Relaxed surfaces of RbNb16Ge4Te16 (P4/m)

Miller indices refer to the conventional cell with roughly a = 10.5 Å, c = 9.9 Å. A slab's termination, or an adsorbate's site, needn't be the most stable one. Unless it was free, the lattice is the bulk crystal's, which may come from another functional.

A (101) slab (8 Ge, 32 Nb, 2 Rb and 32 Te atoms), relaxed in r2SCAN+rVV10 with the first 46 atoms held:
74
Lattice="10.4146 0 0 0 14.285 0 0 0 33.3704" pbc="T T F"
Nb 5.927 2.858 12.397
Te 8.743 2.547 12.694
Te 7.022 9.583 12.79
Nb 3.112 13.057 12.884
Ge 5.207 0.386 13.044
Te 8.966 12.936 12.997
Te 6.455 5.638 13.143
Nb 2.962 1.747 13.441
Nb 6.274 12.307 13.587
Nb 4.146 4.426 14.28
Nb 7.453 0.697 14.427
Te 3.974 11.095 14.726
Ge 5.207 2.058 14.825
Te 1.445 3.805 14.863
Nb 7.307 3.67 14.991
Te 3.392 7.145 15.078
Te 1.672 14.186 15.179
Nb 4.487 13.87 15.471
Nb 5.927 6.207 15.964
Te 8.743 5.891 16.256
Nb 3.108 2.122 16.444
Te 7.022 12.931 16.356
Te 8.969 1.986 16.571
Ge 5.207 3.733 16.609
Te 6.44 8.982 16.709
Nb 2.962 5.095 17.008
Nb 6.269 1.365 17.154
Nb 4.14 7.769 17.847
Nb 7.453 4.045 17.994
Te 3.96 0.153 18.292
Ge 5.207 5.406 18.391
Te 1.449 7.141 18.437
Nb 7.302 7.02 18.551
Te 3.392 10.494 18.645
Te 1.672 3.244 18.74
Nb 4.487 2.933 19.037
Rb 0 13.384 19.281
Nb 5.927 9.551 19.526
Te 8.743 9.24 19.822
Te 7.022 1.99 19.918
Nb 3.112 5.464 20.012
Te 8.966 5.343 20.126
Ge 5.207 7.078 20.172
Te 6.455 12.331 20.271
Nb 2.962 8.439 20.569
Nb 6.274 4.715 20.715
Te 3.46 0.118 7.861
Te 8.569 13.181 8.983
Nb 5.947 14.044 8.992
Te 6.436 2.401 9.596
Nb 2.837 12.9 10.076
Nb 4.15 1.021 10.748
Ge 5.17 12.733 10.998
Nb 7.482 11.762 11.082
Nb 7.234 0.286 11.414
Te 1.361 0.518 11.382
Te 1.822 10.667 11.36
Te 3.387 3.8 11.509
Nb 4.497 10.617 12.14
Rb 10.351 6.91 13.17
Nb 4.204 11.051 21.361
Nb 7.449 7.424 21.58
Te 3.981 3.485 21.86
Ge 5.196 8.74 21.919
Te 1.513 10.502 21.938
Nb 7.247 10.3 22.075
Te 1.67 6.645 22.311
Nb 4.467 6.315 22.614
Te 6.993 5.4 23.501
Nb 3.154 8.807 23.495
Te 8.896 8.694 23.671
Ge 5.196 10.504 23.772
Nb 6.214 8.081 24.194
Te 3.964 6.869 25.352

A (101) slab (12 Ge, 48 Nb, 3 Rb and 48 Te atoms), relaxed in r2SCAN+rVV10 with the first 46 atoms held:
111
Lattice="10.4146 0 0 0 14.285 0 0 0 40.4987" pbc="T T F"
Nb 5.927 6.207 15.964
Te 8.743 5.891 16.256
Nb 3.108 2.122 16.444
Te 7.022 12.931 16.356
Te 8.969 1.986 16.571
Ge 5.207 3.733 16.609
Te 6.44 8.982 16.709
Nb 2.962 5.095 17.008
Nb 6.269 1.365 17.154
Nb 4.14 7.769 17.847
Nb 7.453 4.045 17.994
Te 3.96 0.153 18.292
Ge 5.207 5.406 18.391
Te 1.449 7.141 18.437
Nb 7.302 7.02 18.551
Te 3.392 10.494 18.645
Te 1.672 3.244 18.74
Nb 4.487 2.933 19.037
Rb 0 13.384 19.281
Nb 5.927 9.551 19.526
Te 8.743 9.24 19.822
Te 7.022 1.99 19.918
Nb 3.112 5.464 20.012
Te 8.966 5.343 20.126
Ge 5.207 7.078 20.172
Te 6.455 12.331 20.271
Nb 2.962 8.439 20.569
Nb 6.274 4.715 20.715
Nb 4.146 11.119 21.409
Nb 7.453 7.389 21.555
Te 3.974 3.502 21.854
Ge 5.207 8.751 21.954
Te 1.445 10.498 21.992
Nb 7.307 10.362 22.119
Te 3.392 13.837 22.207
Te 1.672 6.593 22.307
Nb 4.487 6.277 22.599
Nb 5.927 12.899 23.092
Te 8.743 12.583 23.384
Te 7.022 5.339 23.485
Nb 3.108 8.814 23.572
Te 8.969 8.678 23.7
Ge 5.207 10.425 23.738
Te 6.44 1.389 23.837
Nb 2.962 11.787 24.136
Nb 6.269 8.057 24.283
Te 3.526 0.109 7.857
Te 8.658 13.207 9.039
Nb 6.012 14.025 9.004
Te 6.47 2.387 9.61
Nb 2.876 12.884 10.066
Nb 4.178 1.003 10.724
Ge 5.217 12.652 10.951
Nb 7.574 11.793 11.14
Nb 7.277 0.283 11.44
Te 1.394 0.509 11.367
Te 1.793 10.695 11.392
Te 3.396 3.786 11.507
Nb 4.444 10.625 12.222
Nb 5.926 2.829 12.414
Te 6.955 9.504 12.572
Te 8.748 2.555 12.706
Nb 3.155 13.044 12.863
Ge 5.21 0.31 12.977
Te 6.443 5.638 13.117
Rb 10.313 6.649 13.064
Te 9.041 12.992 13.12
Nb 2.986 1.733 13.441
Nb 6.254 12.315 13.564
Nb 4.147 4.428 14.281
Nb 7.429 0.71 14.43
Ge 5.203 2.039 14.805
Te 1.448 3.784 14.868
Te 3.949 11.127 14.872
Nb 7.299 3.677 14.994
Te 3.396 7.158 15.059
Te 1.673 14.182 15.186
Nb 4.496 13.888 15.462
Nb 4.149 0.181 24.974
Nb 7.451 10.726 25.125
Te 3.957 6.843 25.427
Ge 5.202 12.094 25.525
Te 1.449 13.856 25.543
Rb 10.202 5.266 25.613
Nb 7.302 13.7 25.689
Te 3.466 2.947 25.779
Te 1.663 9.953 25.857
Nb 4.47 9.622 26.163
Nb 5.968 1.968 26.679
Te 8.763 1.619 27.014
Te 6.999 8.682 27.052
Nb 3.093 12.173 27.138
Te 8.952 12.007 27.27
Ge 5.204 13.77 27.298
Te 6.551 4.665 27.422
Nb 2.981 0.91 27.685
Nb 6.251 11.402 27.859
Nb 4.248 3.48 28.508
Nb 7.441 14.081 28.729
Te 3.94 10.184 28.981
Ge 5.207 1.145 29.055
Te 1.543 2.965 29.058
Nb 7.281 2.673 29.262
Te 1.659 13.39 29.404
Nb 4.444 13.008 29.734
Nb 3.15 1.241 30.61
Te 6.949 12.063 30.648
Te 8.899 1.03 30.843
Ge 5.213 2.903 30.921
Nb 6.196 0.465 31.338
Te 3.919 13.568 32.469

A (111) slab (8 Ge, 32 Nb, 2 Rb and 32 Te atoms), relaxed in r2SCAN+rVV10 with the first 46 atoms held:
74
Lattice="14.285 0 0 6.6922 12.6204 0 0 0 32.0467" pbc="T T F"
Te 11.995 2.742 12.294
Nb 5.327 2.348 12.565
Ge 1.287 0.774 12.986
Nb 7.92 10.75 13.14
Nb 10.451 12.435 13.112
Te 15.086 4.897 13.221
Nb 19.231 10.311 13.515
Te 4.706 4.906 13.609
Te 17.172 8.256 13.832
Nb 2.647 2.851 13.926
Te 6.792 8.265 14.221
Nb 11.427 0.727 14.329
Nb 13.957 2.412 14.301
Ge 20.591 12.388 14.456
Nb 16.551 10.814 14.877
Te 13.832 9.741 15.109
Te 9.883 10.421 15.147
Te 8.647 0.742 15.242
Te 4.702 1.409 15.271
Nb 1.978 0.341 15.507
Ge 18.919 11.382 15.926
Nb 18.855 8.735 16.075
Nb 7.108 10.423 16.052
Te 11.738 2.883 16.164
Te 15.634 2.896 16.54
Nb 15.882 8.297 16.459
Rb 7.593 4.568 16.662
Te 13.836 6.24 16.784
Nb 13.588 0.839 16.865
Nb 10.615 0.401 17.248
Te 3.448 6.253 17.16
Nb 14.77 11.333 17.272
Ge 17.244 10.374 17.398
Nb 13.208 8.795 17.817
Te 10.484 7.727 18.053
Te 6.539 8.394 18.082
Te 11.995 11.336 18.177
Te 8.046 12.015 18.214
Nb 19.612 10.942 18.447
Ge 15.572 9.368 18.868
Nb 15.513 6.724 19.022
Nb 18.044 8.409 18.995
Te 8.394 0.871 19.103
Nb 12.538 6.285 19.398
Te 12.299 0.88 19.491
Nb 16.932 11.445 19.808
Te 9.598 12.335 8.006
Nb 2.302 2.23 9.116
Te 13.901 1.202 9.227
Te 15.378 4.764 9.42
Ge 4.729 2.861 10.031
Nb 4.51 0.211 10.237
Nb 8.335 12.366 10.553
Te 6.255 10.254 10.893
Te 10.181 10.322 11.246
Nb 14.823 2.77 11.386
Nb 3.019 4.363 11.426
Ge 2.984 1.786 11.573
Rb 14.159 8.748 11.685
Nb 13.216 0.201 11.926
Te 17.183 11.764 12.169
Te 13.169 12.441 12.199
Nb 11.541 9.417 20.02
Nb 13.96 10.917 20.202
Te 14.057 4.248 20.397
Ge 13.672 8.18 20.545
Te 17.616 6.369 20.978
Te 18.987 9.999 21.15
Nb 16.241 8.915 21.344
Nb 14.994 6.424 21.783
Te 11.597 11.092 22.21
Te 15.712 11.566 22.415
Nb 13.841 9.565 22.648
Te 15.351 7.812 24.129

A (111) slab (12 Ge, 48 Nb, 3 Rb and 48 Te atoms), relaxed in r2SCAN+rVV10 with the first 49 atoms held:
111
Lattice="14.285 0 0 6.6922 12.6204 0 0 0 37.929" pbc="T T F"
Te 8.647 0.742 15.242
Te 4.702 1.409 15.271
Nb 1.978 0.341 15.507
Ge 18.919 11.382 15.926
Nb 18.855 8.735 16.075
Nb 7.108 10.423 16.052
Te 11.738 2.883 16.164
Te 15.634 2.896 16.54
Nb 15.882 8.297 16.459
Rb 7.593 4.568 16.662
Te 13.836 6.24 16.784
Nb 13.588 0.839 16.865
Nb 10.615 0.401 17.248
Te 3.448 6.253 17.16
Nb 14.77 11.333 17.272
Ge 17.244 10.374 17.398
Nb 13.208 8.795 17.817
Te 10.484 7.727 18.053
Te 6.539 8.394 18.082
Te 11.995 11.336 18.177
Te 8.046 12.015 18.214
Nb 19.612 10.942 18.447
Ge 15.572 9.368 18.868
Nb 15.513 6.724 19.022
Nb 18.044 8.409 18.995
Te 8.394 0.871 19.103
Nb 12.538 6.285 19.398
Te 12.299 0.88 19.491
Te 10.48 4.23 19.715
Nb 16.932 11.445 19.808
Te 14.384 4.239 20.103
Nb 11.427 9.322 20.211
Nb 13.957 11.007 20.184
Ge 13.899 8.362 20.338
Nb 9.859 6.788 20.759
Te 7.14 5.715 20.992
Te 17.475 6.395 21.029
Te 8.647 9.336 21.124
Te 18.987 10.003 21.153
Nb 16.263 8.936 21.389
Ge 12.227 7.356 21.808
Nb 14.7 6.397 21.934
Nb 12.163 4.709 21.958
Te 11.738 11.477 22.046
Nb 9.19 4.27 22.341
Te 15.634 11.49 22.422
Rb 0.901 0.542 22.544
Te 7.144 2.214 22.666
Nb 13.588 9.434 22.747
Te 9.547 12.346 7.993
Nb 2.273 2.246 9.098
Te 13.874 1.234 9.233
Te 15.361 4.781 9.438
Ge 4.706 2.846 10.007
Nb 4.483 0.208 10.213
Nb 8.3 12.373 10.549
Te 6.235 10.269 10.886
Te 10.15 10.326 11.219
Nb 14.804 2.787 11.404
Nb 3.032 4.361 11.416
Ge 2.943 1.787 11.547
Rb 14.155 8.669 11.71
Nb 13.208 0.219 11.927
Te 17.171 11.772 12.168
Te 13.172 12.405 12.152
Te 11.973 2.758 12.292
Nb 5.265 2.273 12.555
Ge 1.284 0.783 12.993
Nb 7.912 10.761 13.129
Nb 10.468 12.443 13.083
Te 15.153 4.913 13.247
Nb 19.223 10.321 13.507
Te 4.741 4.818 13.608
Te 17.192 8.246 13.825
Nb 2.688 2.858 13.926
Te 6.792 8.275 14.207
Nb 11.421 0.732 14.334
Nb 13.952 2.418 14.303
Ge 20.588 12.394 14.452
Nb 16.557 10.817 14.871
Te 13.819 9.754 15.127
Te 9.877 10.412 15.135
Te 11.025 2.223 23.048
Nb 10.625 9.002 23.121
Nb 8.09 7.309 23.164
Ge 10.528 6.337 23.29
Nb 6.524 4.785 23.771
Te 14.13 4.366 23.981
Te 5.335 7.413 23.978
Te 15.646 7.976 24.089
Te 3.707 3.626 24.278
Nb 12.928 6.93 24.328
Ge 8.812 5.319 24.808
Nb 11.33 4.409 24.868
Nb 8.796 2.751 24.967
Te 8.395 9.498 24.971
Nb 6.008 2.341 25.126
Te 12.292 9.494 25.361
Nb 10.246 7.423 25.664
Nb 4.862 5.534 25.922
Nb 7.28 6.97 26.073
Te 7.458 0.294 26.25
Ge 6.914 4.211 26.521
Te 10.921 2.411 26.908
Te 12.303 5.994 27.021
Nb 9.547 4.949 27.257
Nb 8.292 2.48 27.716
Te 4.944 7.244 28.077
Te 9.052 7.623 28.28
Nb 7.15 5.659 28.556
Te 8.667 3.907 30.042
